Relaxed structures from a DFT study of TiCl4 adsorbed on bare Ni(100)

They can include metastable forms and reference structures, such as a clean host or a free molecule. Learned potentials proposed many of the starting structures, and made any amorphous part.

A slab (Cl4Ni64Ti, net moment 48.2 μB), relaxed in r2SCAN+rVV10 with the first 32 atoms held:
69
Lattice="9.8011 0 0 0 9.8011 0 0 0 26" pbc="T T F"
Ni 1.225 1.225 5
Ni 3.675 1.225 5
Ni 6.126 1.225 5
Ni 8.576 1.225 5
Ni 1.225 3.675 5
Ni 3.675 3.675 5
Ni 6.126 3.675 5
Ni 8.576 3.675 5
Ni 1.225 6.126 5
Ni 3.675 6.126 5
Ni 6.126 6.126 5
Ni 8.576 6.126 5
Ni 1.225 8.576 5
Ni 3.675 8.576 5
Ni 6.126 8.576 5
Ni 8.576 8.576 5
Ni 0 0 6.733
Ni 2.45 0 6.733
Ni 4.901 0 6.733
Ni 7.351 0 6.733
Ni 0 2.45 6.733
Ni 2.45 2.45 6.733
Ni 4.901 2.45 6.733
Ni 7.351 2.45 6.733
Ni 0 4.901 6.733
Ni 2.45 4.901 6.733
Ni 4.901 4.901 6.733
Ni 7.351 4.901 6.733
Ni 0 7.351 6.733
Ni 2.45 7.351 6.733
Ni 4.901 7.351 6.733
Ni 7.351 7.351 6.733
Ni 3.685 1.234 8.505
Ni 6.142 1.218 8.505
Ni 1.261 1.271 8.46
Ni 8.53 1.261 8.46
Ni 1.218 3.659 8.505
Ni 3.673 3.662 8.505
Ni 6.139 3.672 8.505
Ni 8.568 3.684 8.504
Ni 1.234 6.116 8.504
Ni 3.662 6.129 8.505
Ni 6.129 6.139 8.505
Ni 8.583 6.142 8.506
Ni 1.272 8.54 8.46
Ni 8.54 8.529 8.46
Ni 3.659 8.584 8.506
Ni 6.116 8.567 8.505
Ni -0.001 0 9.902
Ni 4.9 0 10.136
Ni 0 4.901 10.136
Ni 7.343 0.024 10.237
Ni 0.024 2.457 10.236
Ni 4.92 2.454 10.166
Ni 2.454 4.882 10.166
Ni 4.9 4.9 10.161
Ni 7.347 4.919 10.165
Ni 4.881 7.347 10.165
Ni 9.777 7.343 10.238
Ni 2.457 9.778 10.236
Ni 2.466 2.487 10.289
Ni 7.316 2.465 10.291
Ni 2.484 7.337 10.291
Ni 7.337 7.316 10.291
Ti 9.8 0.002 11.942
Cl 2.183 1.087 12.278
Cl 8.714 2.184 12.279
Cl 1.086 7.62 12.277
Cl 7.617 8.716 12.277

A slab (Cl4Ni64Ti, net moment 39 μB), relaxed in rev-vdW-DF2 with the first 32 atoms held:
69
Lattice="9.8913 0 0 0 9.8913 0 0 0 26.2392" pbc="T T F"
Ni 1.236 1.236 5.046
Ni 3.709 1.236 5.046
Ni 6.182 1.236 5.046
Ni 8.655 1.236 5.046
Ni 1.236 3.709 5.046
Ni 3.709 3.709 5.046
Ni 6.182 3.709 5.046
Ni 8.655 3.709 5.046
Ni 1.236 6.182 5.046
Ni 3.709 6.182 5.046
Ni 6.182 6.182 5.046
Ni 8.655 6.182 5.046
Ni 1.236 8.655 5.046
Ni 3.709 8.655 5.046
Ni 6.182 8.655 5.046
Ni 8.655 8.655 5.046
Ni 0 0 6.795
Ni 2.473 0 6.795
Ni 4.946 0 6.795
Ni 7.419 0 6.795
Ni 0 2.473 6.795
Ni 2.473 2.473 6.795
Ni 4.946 2.473 6.795
Ni 7.419 2.473 6.795
Ni 0 4.946 6.795
Ni 2.473 4.946 6.795
Ni 4.946 4.946 6.795
Ni 7.419 4.946 6.795
Ni 0 7.419 6.795
Ni 2.473 7.419 6.795
Ni 4.946 7.419 6.795
Ni 7.419 7.419 6.795
Ni 1.193 1.191 8.528
Ni 3.755 1.193 8.528
Ni 1.191 3.752 8.528
Ni 3.752 3.755 8.527
Ni 6.169 1.241 8.58
Ni 8.647 1.237 8.568
Ni 6.19 3.708 8.568
Ni 8.668 3.704 8.579
Ni 1.237 6.19 8.568
Ni 3.704 6.169 8.579
Ni 6.174 6.17 8.574
Ni 8.667 6.174 8.574
Ni 3.708 8.648 8.568
Ni 1.241 8.668 8.58
Ni 6.17 8.664 8.574
Ni 8.663 8.667 8.574
Ni 2.473 2.473 9.976
Ni 7.418 2.473 10.247
Ni 2.473 7.419 10.247
Ni 2.46 0.001 10.329
Ni 0.001 2.486 10.329
Ni 4.945 2.46 10.329
Ni 2.486 4.944 10.329
Ni 7.432 4.949 10.254
Ni 4.97 4.97 10.348
Ni 9.867 4.97 10.348
Ni 4.949 7.406 10.254
Ni 7.418 7.418 10.26
Ni 9.888 7.432 10.255
Ni 4.97 9.868 10.348
Ni 7.405 9.888 10.255
Ni 9.868 9.867 10.349
Ti 2.473 2.473 12.039
Cl 3.546 0.286 12.352
Cl 0.286 1.399 12.351
Cl 4.659 3.546 12.352
Cl 1.399 4.659 12.351

A slab (Cl4Ni64Ti, net moment 39.9 μB), relaxed in vdW-DF2 with the first 32 atoms held:
69
Lattice="10.2343 0 0 0 10.2343 0 0 0 27.1492" pbc="T T F"
Ni 1.279 1.279 5.221
Ni 3.837 1.279 5.221
Ni 6.397 1.279 5.221
Ni 8.955 1.279 5.221
Ni 1.279 3.837 5.221
Ni 3.837 3.837 5.221
Ni 6.397 3.837 5.221
Ni 8.955 3.837 5.221
Ni 1.279 6.397 5.221
Ni 3.837 6.397 5.221
Ni 6.397 6.397 5.221
Ni 8.955 6.397 5.221
Ni 1.279 8.955 5.221
Ni 3.837 8.955 5.221
Ni 6.397 8.955 5.221
Ni 8.955 8.955 5.221
Ni 0 0 7.031
Ni 2.558 0 7.031
Ni 5.118 0 7.031
Ni 7.676 0 7.031
Ni 0 2.558 7.031
Ni 2.558 2.558 7.031
Ni 5.118 2.558 7.031
Ni 7.676 2.558 7.031
Ni 0 5.118 7.031
Ni 2.558 5.118 7.031
Ni 5.118 5.118 7.031
Ni 7.676 5.118 7.031
Ni 0 7.676 7.031
Ni 2.558 7.676 7.031
Ni 5.118 7.676 7.031
Ni 7.676 7.676 7.031
Ni 6.396 6.395 8.844
Ni 8.956 6.396 8.844
Ni 6.395 8.956 8.844
Ni 8.956 8.956 8.844
Ni 1.263 1.263 8.869
Ni 3.854 1.263 8.868
Ni 6.385 1.293 8.868
Ni 8.967 1.294 8.869
Ni 6.385 3.823 8.869
Ni 8.967 3.824 8.868
Ni 1.263 3.855 8.868
Ni 3.855 3.854 8.868
Ni 1.294 6.385 8.869
Ni 3.824 6.385 8.868
Ni 1.293 8.967 8.868
Ni 3.823 8.967 8.869
Ni 2.559 2.559 10.503
Ni 7.676 2.559 10.587
Ni 7.676 5.124 10.592
Ni 5.154 5.154 10.588
Ni 10.198 5.154 10.588
Ni 2.559 7.676 10.587
Ni 5.124 7.676 10.592
Ni 7.676 7.676 10.597
Ni 10.227 7.676 10.592
Ni 5.153 10.198 10.588
Ni 7.676 10.227 10.592
Ni 10.198 10.198 10.588
Ni 5.15 2.558 10.765
Ni 10.202 2.559 10.765
Ni 2.559 5.15 10.765
Ni 2.558 10.202 10.765
Ti 2.558 2.558 12.71
Cl 2.537 0.162 13.108
Cl 4.955 2.537 13.108
Cl 0.162 2.58 13.108
Cl 2.58 4.955 13.108
